Relaxed structures from a DFT study of interstitial O near the interface of amorphous Al2O3 on amorphous InGa3Zn2O8

They can include metastable forms and reference structures, such as a clean host or a free molecule. Learned potentials proposed many of the starting structures, and made any amorphous part.

A periodic cell (Al52Ga30In10O159Zn20), relaxed in r2SCAN:
271
Lattice="11 0 0 0 11 0 0 0 25.3497" pbc="T T T"
Ga 8.337 3.917 0.221
O 7.809 9.313 0.289
O 0.298 9.876 0.322
In 2.484 3.793 0.358
O 5.537 7.08 0.599
Zn 7.445 0.264 0.712
Zn 3.59 0.654 0.695
Ga 3.397 7.141 0.786
Ga 9.573 9.085 0.934
Ga 5.538 5.182 0.969
O 3.664 5.329 1.1
O 8.881 5.515 1.103
O 1.484 7.635 1.073
O 5.804 3.179 1.213
In 10.934 6.165 1.173
O 8.954 2.865 1.609
O 0.305 1.023 1.742
O 2.972 2.287 1.698
Zn 10.907 2.892 1.697
Zn 1.51 9.488 1.933
O 3.177 10.336 1.985
O 6.224 0.327 2.248
O 8.96 10.533 2.16
O 9.917 7.787 2.314
O 0.672 4.517 2.363
Ga 6.038 2.096 2.643
O 3.57 7.673 2.588
O 4.769 8.496 2.728
O 5.979 5.539 2.814
Zn 8.42 6.374 2.802
Ga 10.294 0.375 3.141
Zn 8.718 3.622 3.324
O 7.49 7.961 3.45
Ga 2.806 2.046 3.482
In 7.315 10.02 3.546
Ga 5.853 7.241 3.551
O 0.392 9.837 3.599
Ga 4.012 10.131 3.614
O 4.651 2.592 3.87
Zn 4.724 4.603 3.904
O 0.981 6.783 3.938
O 7.267 2.425 3.982
Ga 10.695 8.091 3.984
Ga 1.238 4.878 4.092
O 10.004 1.88 4.248
O 8.743 5.199 4.333
O 2.957 0.507 4.402
Zn 2.812 7.191 4.458
O 1.718 3.01 4.563
O 3.095 5.243 4.711
O 5.549 10.023 4.685
O 3.046 9.002 5.013
O 8.69 10.714 4.99
Zn 1.612 10.358 5.103
O 5.064 7.263 5.209
Ga 8.342 1.541 5.258
Ga 5.514 2.5 5.571
O 5.925 4.318 5.607
O 10.033 8.019 5.662
Zn 10.756 2.916 5.832
O 0.528 4.735 5.856
Ga 4.643 8.934 6.069
O 6.707 1.268 6.245
In 7.845 4.984 6.263
Zn 4.819 5.858 6.446
O 8.825 2.89 6.515
In 2.448 3.89 6.542
Zn 10.767 6.362 6.626
In 9.117 9.573 6.734
O 0.585 10.32 6.69
O 4.083 2.489 6.76
O 4.521 10.51 7.123
O 7.072 9.193 7.253
O 0.981 2.457 7.435
O 1.397 7.099 7.424
Ga 6.318 10.855 7.406
O 9.209 5.781 7.524
Zn 1.589 0.596 7.731
O 6.326 6.046 7.666
O 3.643 5.113 7.774
O 4.23 8.085 7.832
Ga 0.881 8.776 7.765
O 8.866 0.253 8.116
Ga 4.464 1.931 8.468
In 8.042 2.214 8.485
O 10.144 8.831 8.475
Zn 2.895 6.729 8.717
O 6.13 1.162 8.772
In 6.193 7.84 8.825
Ga 3.875 9.804 8.79
O 3.137 0.799 8.949
O 2.03 9.574 8.91
O 7.143 4.011 9.027
Ga 5.458 4.845 8.952
Ga 0.378 2.736 9.2
Zn 8.803 5.129 9.279
O 9.66 3.231 9.537
O 4.527 3.315 9.68
O 5.494 9.681 9.738
O 0.239 0.902 9.757
O 1.622 3.953 9.822
Ga 9.595 10.954 9.828
Ga 9.54 7.903 9.931
O 4.879 6.31 9.979
O 7.813 7.32 9.996
Zn 1.887 0.067 10.381
O 10.096 6.229 10.394
Zn 6.319 0.238 10.612
O 8.216 1.017 10.597
O 2.118 6.941 10.616
Ga 3.094 3.344 10.82
O 9.817 9.478 10.997
In 0.779 5.392 11.203
O 3.006 9.819 11.299
O 2.465 1.759 11.533
In 9.173 2.606 11.678
Zn 7.867 6.316 11.744
Ga 4.449 6.368 11.775
Ga 2.21 8.307 11.889
O 3.524 4.683 12.041
O 5.314 1.042 12.072
O 0.012 3.537 12.069
O 8.204 4.459 12.128
O 6.097 6.895 12.419
Zn 3.672 0.182 12.518
O 10.289 1.054 12.816
Ga 1.064 1.55 12.777
Ga 9.869 9.116 12.852
O 3.507 7.488 12.972
O 8.523 7.838 12.976
O 0.649 8.342 12.993
O 0.685 5.655 13.305
Ga 6.19 1.875 13.411
O 1.961 0.047 13.483
Ga 6.757 8.242 13.535
O 8.035 2.12 13.625
O 5.989 3.686 13.668
Al 0.165 4.071 13.839
Zn 4.103 4.123 13.761
Al 7.835 4.093 13.82
O 6.585 10.037 13.766
O 1.375 2.788 14.043
Al 0.733 7.081 14.278
O 9.725 10.024 14.445
Ga 9.454 0.941 14.578
O 9.547 4.031 14.584
O 7.512 5.608 14.783
Al 3.768 7.514 14.81
O 4.214 5.709 14.999
O 5.53 1.362 15.119
O 5.784 7.616 15.085
O 3.408 9.315 15.087
Al 2.036 10.477 15.123
O 2.12 6.833 15.281
O 10.363 7.289 15.333
Al 6.493 10.842 15.303
O 3.32 3.435 15.51
Al 5.89 5.788 15.606
Al 8.8 6.496 15.709
Al 1.516 2.513 15.813
Al 2.557 5.144 15.847
O 8.084 0.373 15.904
O 10.571 1.907 15.882
O 0.852 4.303 15.874
O 2.339 0.953 16.035
Al 9.982 9 15.952
O 0.719 9.657 16.029
O 8.295 8.214 16.08
Al 4.823 2.7 16.164
Al 9.862 3.574 16.367
O 5.855 4.128 16.469
O 5.778 9.806 16.511
Al 6.624 8.211 16.726
Al 4.111 9.367 16.734
O 8.159 2.878 16.939
O 9.048 5.191 16.92
O 4.113 7.652 17.012
O 6.734 6.37 17.166
Al 7.376 4.428 17.345
Al 8.041 1.218 17.463
O 2.658 5.304 17.595
O 4.391 1.954 17.663
O 2.963 10.204 17.65
O 1.634 2.574 17.758
Al 1.214 9.631 17.759
Al 2.768 1.032 17.908
Al 2.94 6.976 18.136
O 10.265 9.125 18.084
O 10.41 3.48 18.181
O 1.483 7.965 18.228
O 6.617 0.62 18.319
Al 1.277 4.343 18.324
O 9.442 0.825 18.471
Al 0.007 1.81 18.507
O 6.928 8.537 18.454
O 0.98 0.223 18.563
O 0.21 5.74 18.579
Al 9.551 5.064 18.936
Al 7.333 6.834 18.916
Al 10.833 7.444 18.938
O 7.598 4.778 19.069
O 9.079 6.872 19.07
Al 5.222 1.554 19.209
Al 9.532 10.253 19.326
Al 6.456 10.064 19.361
O 4.802 9.354 19.62
O 3.483 0.94 19.668
O 3.549 6.784 19.763
O 6.07 2.896 20.124
O 1.962 4.244 20.056
O 6.048 6.434 20.076
O 0.546 1.904 20.228
O 8.039 10.076 20.209
Al 1.059 0.162 20.461
Al 6.236 4.688 20.503
O 5.801 0.449 20.616
Al 4.985 7.825 20.6
O 2.169 9.753 20.568
O 9.863 4.703 20.662
O 0.258 7.505 20.663
Al 3.857 10.459 20.666
Al 3.027 5.483 20.811
O 10.513 10.332 20.756
Al 1.381 3.03 21.229
O 4.45 4.562 21.358
Al 6.671 1.794 21.472
Al 0.117 5.833 21.519
Al 1.798 8.158 21.506
O 6.311 8.582 21.6
O 3.661 8.234 21.831
O 1.879 6.251 21.908
Al 7.674 9.565 21.87
O 8.346 2.322 21.981
O 7.265 4.856 22.016
Al 8.954 4.198 22.134
O 2.752 2.436 22.24
O 1.075 0.409 22.264
O 0.475 3.968 22.38
O 3.989 10.928 22.482
Al 4.217 3.351 22.632
Al 10.69 10.183 22.574
O 9.16 9.053 22.698
O 7.184 0.084 22.849
O 5.706 2.412 22.834
O 9.854 6.03 22.758
Al 2.548 0.813 23.039
O 0.88 8.838 23.009
O 5.046 6.378 23.318
Al 6.616 5.746 23.416
Al 4.297 7.92 23.411
Al 8.522 1.335 23.479
Al 9.285 7.468 23.523
Al 5.451 10.803 23.52
O 10.023 0.447 23.892
O 9.306 3.758 23.945
O 7.617 7.095 24.011
Al 0.071 3.945 24.054
O 5.443 9.135 24.134
O 4.1 3.426 24.396
O 2.939 8.004 24.544
O 2.159 0.538 24.703
Al 1.09 8.39 24.74
Al 5.766 2.58 24.761
O 6.662 4.54 24.79
O 5.185 0.835 24.932
O 7.573 1.878 24.882
O 0.963 5.138 24.975
O 10.292 7.725 24.959
O 0.572 2.582 25.068
Al 6.612 8.156 25.055
Al 0.449 0.724 25.263

A periodic cell (Al52Ga30In10O159Zn20, charge -1, net moment 1 μB), relaxed in r2SCAN:
271
Lattice="11 0 0 0 11 0 0 0 25.3497" pbc="T T T"
Ga 8.332 3.968 0.248
O 0.343 9.906 0.29
In 2.461 3.871 0.404
O 5.432 7.039 0.496
Zn 3.552 0.742 0.6
Zn 7.063 0.171 0.689
Ga 9.633 9.173 0.891
Ga 5.476 5.202 1.007
Ga 3.435 7.252 1.01
O 5.744 3.211 1.206
O 3.607 5.364 1.231
O 8.872 5.536 1.179
O 1.506 7.713 1.198
In 10.93 6.228 1.312
O 6.558 9.25 1.386
O 8.956 2.877 1.596
O 3.358 10.115 1.61
O 0.302 1.004 1.724
O 2.948 2.278 1.684
Zn 10.891 2.874 1.651
Zn 1.549 9.62 1.923
O 8.893 10.578 2.104
O 0.695 4.453 2.346
O 9.781 7.887 2.315
O 5.905 0.448 2.513
Ga 5.961 2.26 2.704
O 5.961 5.603 2.82
Zn 8.174 6.316 2.83
O 3.865 7.715 2.78
Ga 10.234 0.379 3.105
Ga 4.338 10.411 3.099
Zn 8.791 3.637 3.312
In 7.33 9.82 3.403
Ga 2.78 2.071 3.478
Ga 5.538 7.43 3.533
O 0.384 9.862 3.537
O 7.323 7.78 3.704
O 0.849 6.718 3.791
O 7.256 2.555 3.945
O 4.557 2.716 3.905
Zn 4.669 4.753 3.933
Ga 10.659 8.112 3.945
O 3.049 0.361 4.076
Ga 1.165 4.821 4.088
O 9.932 1.854 4.238
O 8.796 5.192 4.346
Zn 2.695 7.202 4.301
O 5.329 9.484 4.308
O 1.642 2.889 4.605
O 2.962 5.201 4.699
O 8.588 10.67 4.893
Zn 1.702 10.35 4.986
Ga 8.228 1.509 5.169
O 4.858 7.165 5.264
O 2.541 8.703 5.546
Ga 5.427 2.535 5.582
O 5.873 4.327 5.647
O 10.148 8.071 5.686
Zn 10.692 2.834 5.846
O 0.44 4.681 5.833
O 6.53 1.121 5.981
Ga 4.334 8.8 6.026
In 7.814 4.974 6.201
O 8.704 2.835 6.481
In 2.38 3.911 6.545
O 0.543 10.426 6.54
Zn 4.773 5.823 6.551
Zn 10.714 6.318 6.62
In 9.141 9.638 6.684
O 4.002 2.474 6.758
O 4.478 10.411 6.971
O 7.126 9.214 7.259
Ga 6.252 10.812 7.291
O 0.954 2.446 7.442
O 9.14 5.77 7.504
Ga 0.937 8.784 7.464
O 1.216 7.015 7.618
Zn 1.587 0.572 7.689
O 6.316 6.004 7.717
O 3.553 5.089 7.82
O 4.192 8.04 7.919
O 8.924 0.321 8.037
O 10.193 8.967 8.449
Ga 4.457 1.961 8.462
In 8.071 2.217 8.493
O 6.139 1.178 8.617
Zn 2.819 6.715 8.737
O 1.992 9.637 8.714
Ga 3.851 9.799 8.727
In 6.201 7.858 8.795
O 3.18 0.775 8.923
Ga 5.522 4.842 9.048
Ga 0.397 2.721 9.21
O 7.173 3.984 9.155
Zn 8.811 5.123 9.271
O 9.688 3.242 9.534
O 4.549 3.308 9.703
O 5.491 9.736 9.652
Ga 9.64 10.888 9.722
O 0.244 0.903 9.773
O 1.631 3.942 9.842
Ga 9.588 7.926 9.835
O 4.927 6.301 10.029
O 7.836 7.399 9.98
Zn 1.869 0.027 10.31
O 10.08 6.246 10.375
Zn 6.35 0.255 10.524
O 8.245 0.988 10.529
O 2.118 6.913 10.651
Ga 3.103 3.352 10.836
O 9.858 9.468 10.979
In 0.748 5.385 11.194
O 2.981 9.786 11.22
O 2.484 1.744 11.515
In 9.182 2.58 11.657
Zn 7.916 6.343 11.71
Ga 4.485 6.363 11.807
Ga 2.216 8.289 11.896
O 5.351 1.018 12.029
O 0.014 3.526 12.07
O 8.238 4.468 12.124
O 3.552 4.676 12.064
Zn 3.683 0.17 12.424
O 6.139 6.883 12.443
O 10.312 1.044 12.821
Ga 1.09 1.528 12.769
Ga 9.888 9.121 12.829
O 3.542 7.507 12.977
O 8.555 7.835 12.988
O 0.668 8.341 13.008
O 0.672 5.648 13.303
Ga 6.205 1.852 13.388
O 2.008 0.028 13.464
O 8.051 2.102 13.601
Ga 6.792 8.233 13.552
O 6.012 3.667 13.658
Al 0.171 4.055 13.838
Zn 4.13 4.114 13.777
Al 7.85 4.095 13.806
O 6.605 10.028 13.778
O 1.386 2.771 14.039
Al 0.739 7.07 14.281
O 9.738 10.018 14.439
Ga 9.47 0.935 14.576
O 9.554 4.014 14.591
O 7.527 5.604 14.788
Al 3.788 7.513 14.816
O 4.236 5.708 15.008
O 5.546 1.359 15.109
O 5.801 7.615 15.101
O 3.428 9.306 15.104
Al 2.065 10.474 15.115
O 2.137 6.825 15.27
O 10.379 7.281 15.347
Al 6.507 10.838 15.309
O 3.338 3.433 15.517
Al 5.91 5.791 15.619
Al 8.813 6.492 15.719
Al 1.529 2.512 15.813
O 8.096 0.375 15.909
O 10.584 1.905 15.89
O 0.872 4.301 15.866
Al 2.573 5.144 15.856
Al 9.999 8.998 15.948
O 2.354 0.952 16.031
O 0.738 9.66 16.023
O 8.31 8.213 16.085
Al 4.845 2.694 16.165
Al 9.863 3.567 16.377
O 5.872 4.126 16.473
O 5.794 9.804 16.521
Al 6.644 8.213 16.744
Al 4.129 9.359 16.751
O 9.055 5.186 16.927
O 8.166 2.872 16.96
O 4.126 7.647 17.034
O 6.749 6.37 17.179
Al 7.388 4.427 17.363
Al 8.048 1.208 17.477
O 2.665 5.309 17.607
O 4.415 1.95 17.665
O 2.977 10.206 17.654
O 1.65 2.578 17.759
Al 1.228 9.633 17.756
Al 2.786 1.034 17.91
O 10.279 9.127 18.081
O 10.424 3.483 18.189
Al 2.953 6.98 18.163
O 1.494 7.968 18.23
O 6.631 0.606 18.34
Al 1.279 4.349 18.333
O 9.46 0.824 18.471
Al 0.022 1.812 18.508
O 6.947 8.537 18.471
O 0.996 0.226 18.561
O 0.209 5.746 18.573
Al 7.337 6.832 18.943
Al 9.558 5.071 18.961
Al 10.847 7.448 18.952
O 7.611 4.784 19.085
O 9.087 6.879 19.09
Al 5.243 1.551 19.221
Al 9.549 10.254 19.328
Al 6.466 10.043 19.411
O 4.803 9.337 19.64
O 3.495 0.942 19.667
O 3.532 6.801 19.803
O 6.097 2.888 20.144
O 1.939 4.261 20.069
O 6.037 6.427 20.083
O 0.552 1.909 20.229
O 8.065 10.104 20.225
Al 1.073 0.16 20.455
Al 6.229 4.689 20.542
O 5.798 0.444 20.63
O 2.189 9.752 20.575
O 9.867 4.714 20.689
O 0.286 7.505 20.674
Al 4.991 7.819 20.66
Al 3.87 10.463 20.67
Al 3.018 5.485 20.834
O 10.538 10.314 20.752
Al 1.35 3.053 21.244
O 4.437 4.535 21.334
Al 6.678 1.784 21.507
Al 1.829 8.163 21.54
Al 0.111 5.858 21.56
O 6.364 8.599 21.554
O 1.885 6.252 21.947
O 3.679 8.25 21.899
Al 7.713 9.573 21.887
O 8.342 2.336 22.032
O 7.265 4.883 22.047
O 1.079 0.415 22.246
O 2.74 2.466 22.232
Al 8.943 4.214 22.166
O 0.469 3.996 22.415
O 3.992 10.961 22.482
Al 10.718 10.173 22.58
Al 4.204 3.373 22.651
O 9.195 9.045 22.704
O 7.181 0.102 22.834
O 5.688 2.425 22.849
O 9.834 6.064 22.782
Al 2.545 0.844 23.006
O 0.921 8.846 23.035
O 5.048 6.343 23.2
Al 8.51 1.33 23.531
Al 6.626 5.787 23.465
Al 4.291 7.858 23.497
Al 5.45 10.775 23.5
Al 9.269 7.483 23.603
O 10.045 0.471 23.877
O 9.294 3.804 23.977
Al 0.055 4.006 24.092
O 7.601 7.126 24.126
O 5.455 9.119 24.105
O 4.076 3.431 24.419
O 2.939 7.931 24.629
O 2.14 0.596 24.658
Al 5.788 2.62 24.758
O 6.651 4.546 24.807
Al 1.137 8.361 24.777
O 7.545 1.877 24.916
O 5.252 0.808 24.954
O 0.915 5.194 25.042
O 10.353 7.714 24.993
O 0.563 2.615 25.064
Al 0.433 0.754 25.222
Al 6.6 8.264 25.214
O 8.075 9.479 25.209

A periodic cell (Al52Ga30In10O159Zn20, charge -1, net moment 1 μB), relaxed in r2SCAN:
271
Lattice="11 0 0 0 11 0 0 0 25.3497" pbc="T T T"
Ga 8.382 3.945 0.221
O 7.85 9.391 0.176
O 0.263 9.915 0.277
In 2.572 3.941 0.498
Zn 7.421 0.303 0.673
Zn 3.675 0.416 0.666
O 5.698 7.132 0.658
O 4.238 9.405 0.723
Ga 3.578 7.562 0.948
Ga 9.567 9.122 0.902
Ga 5.535 5.25 0.971
O 8.953 5.519 1.126
O 5.793 3.221 1.206
O 3.696 5.573 1.157
In 0.012 6.231 1.24
O 1.568 7.802 1.168
O 8.988 2.879 1.612
O 2.996 2.275 1.685
Zn 10.94 2.899 1.668
O 0.3 1.012 1.762
Zn 1.366 9.618 1.932
O 8.929 10.55 2.136
O 6.223 0.378 2.213
O 0.765 4.503 2.322
O 9.862 7.826 2.304
O 2.944 10.574 2.262
Ga 6.005 2.129 2.628
Zn 8.262 6.419 2.728
O 5.977 5.542 2.829
O 3.925 7.896 2.853
Ga 10.234 0.394 3.139
O 7.232 8.006 3.146
Zn 8.679 3.698 3.28
Ga 5.587 7.313 3.405
Ga 2.785 1.908 3.455
In 7.24 10.026 3.476
O 0.308 9.854 3.654
Ga 3.804 9.974 3.72
O 7.264 2.472 3.942
O 4.617 2.558 3.866
Zn 4.715 4.583 3.878
O 0.909 6.743 3.869
Ga 10.646 8.08 3.974
Ga 1.252 4.824 4.073
O 9.976 1.858 4.284
O 8.696 5.27 4.297
Zn 2.755 7.176 4.285
O 1.731 2.97 4.537
O 5.426 9.787 4.524
O 2.945 0.498 4.616
O 3.08 5.247 4.69
O 8.6 10.692 4.953
Zn 1.517 10.37 5.148
Ga 8.281 1.54 5.216
O 5.157 7.229 5.24
O 2.901 8.911 5.152
Ga 5.442 2.46 5.562
O 5.876 4.27 5.617
O 9.988 7.995 5.656
Zn 10.707 2.896 5.837
O 0.501 4.702 5.827
O 6.625 1.181 6.138
Ga 4.585 8.818 6.081
In 7.787 4.997 6.2
Zn 4.772 5.817 6.422
O 8.748 2.878 6.504
In 2.423 3.848 6.509
Zn 10.721 6.323 6.597
In 9.113 9.594 6.707
O 0.473 10.298 6.727
O 4.045 2.462 6.777
O 4.528 10.425 7.083
O 7.086 9.171 7.268
O 0.951 2.429 7.431
Ga 6.306 10.823 7.382
O 9.158 5.742 7.494
O 1.293 7.053 7.502
Zn 1.565 0.566 7.72
O 6.285 6.001 7.674
O 3.594 5.084 7.762
Ga 0.821 8.748 7.783
O 4.186 8.036 7.876
O 8.84 0.27 8.094
Ga 4.448 1.92 8.475
In 8.031 2.226 8.484
O 10.087 8.862 8.51
O 6.123 1.155 8.727
Zn 2.848 6.685 8.715
In 6.171 7.815 8.812
Ga 3.857 9.781 8.769
O 3.14 0.757 8.929
O 2.001 9.577 8.874
Ga 5.443 4.827 8.966
O 7.121 3.991 9.113
Ga 0.364 2.718 9.195
Zn 8.767 5.128 9.26
O 9.654 3.227 9.537
O 4.503 3.297 9.687
O 5.48 9.674 9.721
O 0.22 0.885 9.756
O 1.601 3.938 9.829
Ga 9.578 10.925 9.794
Ga 9.499 7.901 9.949
O 4.864 6.285 9.996
O 7.777 7.306 10.007
Zn 1.872 0.05 10.363
O 10.06 6.221 10.386
Zn 6.318 0.227 10.583
O 8.209 1.001 10.586
O 2.09 6.922 10.624
Ga 3.072 3.341 10.83
O 9.789 9.473 11.013
In 0.738 5.38 11.198
O 2.988 9.799 11.281
O 2.455 1.739 11.518
In 9.17 2.588 11.675
Zn 7.854 6.294 11.75
Ga 4.446 6.358 11.788
Ga 2.2 8.289 11.889
O 5.319 1.021 12.062
O 0 3.53 12.08
O 8.205 4.445 12.14
O 3.523 4.67 12.053
O 6.093 6.885 12.438
Zn 3.672 0.163 12.494
O 10.293 1.038 12.822
Ga 1.067 1.527 12.779
Ga 9.863 9.113 12.862
O 3.508 7.489 12.977
O 8.525 7.823 12.986
O 0.643 8.339 12.997
O 0.673 5.653 13.3
Ga 6.196 1.851 13.406
O 1.977 0.031 13.483
Ga 6.763 8.234 13.547
O 8.04 2.101 13.626
O 5.998 3.663 13.674
Zn 4.119 4.114 13.765
Al 7.839 4.08 13.828
O 6.602 10.033 13.776
Al 0.175 4.063 13.855
O 1.394 2.777 14.027
Al 0.735 7.075 14.277
O 9.723 10.017 14.457
Ga 9.458 0.935 14.586
O 9.546 4.019 14.59
O 7.517 5.601 14.789
Al 3.78 7.52 14.824
O 4.227 5.709 14.997
O 5.539 1.352 15.12
O 5.802 7.614 15.099
O 3.436 9.32 15.097
Al 2.062 10.476 15.13
O 2.127 6.833 15.273
O 10.372 7.285 15.341
Al 6.507 10.836 15.315
O 3.336 3.433 15.508
Al 5.899 5.793 15.619
Al 8.808 6.492 15.714
Al 1.528 2.516 15.801
O 0.866 4.307 15.827
Al 2.566 5.141 15.832
O 8.092 0.376 15.919
O 10.584 1.912 15.872
O 2.352 0.962 16.027
Al 9.996 8.998 15.966
O 0.733 9.66 16.023
O 8.311 8.209 16.097
Al 4.839 2.696 16.164
Al 9.853 3.563 16.371
O 5.864 4.128 16.476
O 5.8 9.797 16.521
Al 6.649 8.214 16.755
Al 4.134 9.367 16.757
O 9.055 5.187 16.922
O 8.16 2.873 16.955
O 4.111 7.646 16.995
O 6.744 6.369 17.18
Al 7.383 4.429 17.36
Al 8.037 1.21 17.49
O 2.659 5.3 17.579
O 2.961 10.215 17.629
O 4.41 1.946 17.661
O 1.649 2.587 17.745
Al 1.224 9.641 17.755
Al 2.782 1.04 17.903
Al 2.935 6.973 18.114
O 10.281 9.139 18.078
O 10.43 3.491 18.173
O 1.49 7.972 18.217
Al 1.294 4.346 18.337
O 6.63 0.6 18.355
O 9.476 0.85 18.454
Al 0.032 1.825 18.51
O 6.947 8.527 18.486
O 0.995 0.235 18.56
O 0.23 5.747 18.572
Al 9.573 5.069 18.941
Al 7.353 6.825 18.942
Al 10.85 7.451 18.943
O 7.62 4.784 19.08
O 9.101 6.874 19.074
Al 5.243 1.538 19.21
Al 9.586 10.293 19.322
Al 6.472 10.007 19.481
O 4.756 9.37 19.55
O 3.475 0.953 19.665
O 3.568 6.778 19.724
O 6.087 2.89 20.125
O 1.983 4.249 20.056
O 6.056 6.427 20.087
O 0.58 1.928 20.224
O 8.107 10.179 20.211
Al 1.109 0.186 20.462
Al 6.245 4.683 20.526
Al 4.983 7.84 20.535
O 5.775 0.446 20.638
O 2.193 9.759 20.572
O 9.903 4.701 20.66
O 0.283 7.514 20.66
Al 3.876 10.476 20.663
Al 3.052 5.494 20.795
O 10.567 10.351 20.752
Al 1.411 3.04 21.25
O 6.382 8.715 21.344
O 4.465 4.575 21.351
Al 6.673 1.798 21.494
Al 0.153 5.837 21.523
Al 1.819 8.175 21.515
O 3.708 8.219 21.802
O 1.912 6.266 21.89
Al 7.741 9.619 21.856
O 8.359 2.347 21.971
O 7.306 4.87 22.011
Al 8.989 4.206 22.134
O 1.116 0.449 22.259
O 2.785 2.468 22.268
O 0.517 3.996 22.396
O 3.994 10.938 22.481
Al 10.731 10.22 22.577
Al 4.228 3.414 22.674
O 9.887 6.052 22.744
O 9.202 9.076 22.693
O 7.199 0.123 22.825
O 5.718 2.474 22.839
O 0.905 8.867 23.005
Al 2.578 0.842 23.066
O 5.116 6.358 23.298
Al 6.687 5.752 23.43
Al 4.261 7.836 23.405
Al 8.551 1.384 23.476
Al 9.348 7.49 23.524
Al 5.463 10.791 23.498
O 10.045 0.486 23.856
O 9.348 3.779 23.936
O 7.67 7.131 23.978
O 5.503 9.074 23.961
Al 0.121 3.964 24.083
O 4.125 3.51 24.435
O 2.878 7.807 24.463
O 2.177 0.528 24.718
Al 1.154 8.379 24.74
Al 5.777 2.617 24.767
O 6.713 4.574 24.809
O 5.237 0.855 24.889
O 7.599 1.929 24.873
O 0.983 5.159 25.024
O 10.361 7.715 24.968
Al 6.655 8.203 25.015
O 0.571 2.584 25.076
Al 0.469 0.757 25.259
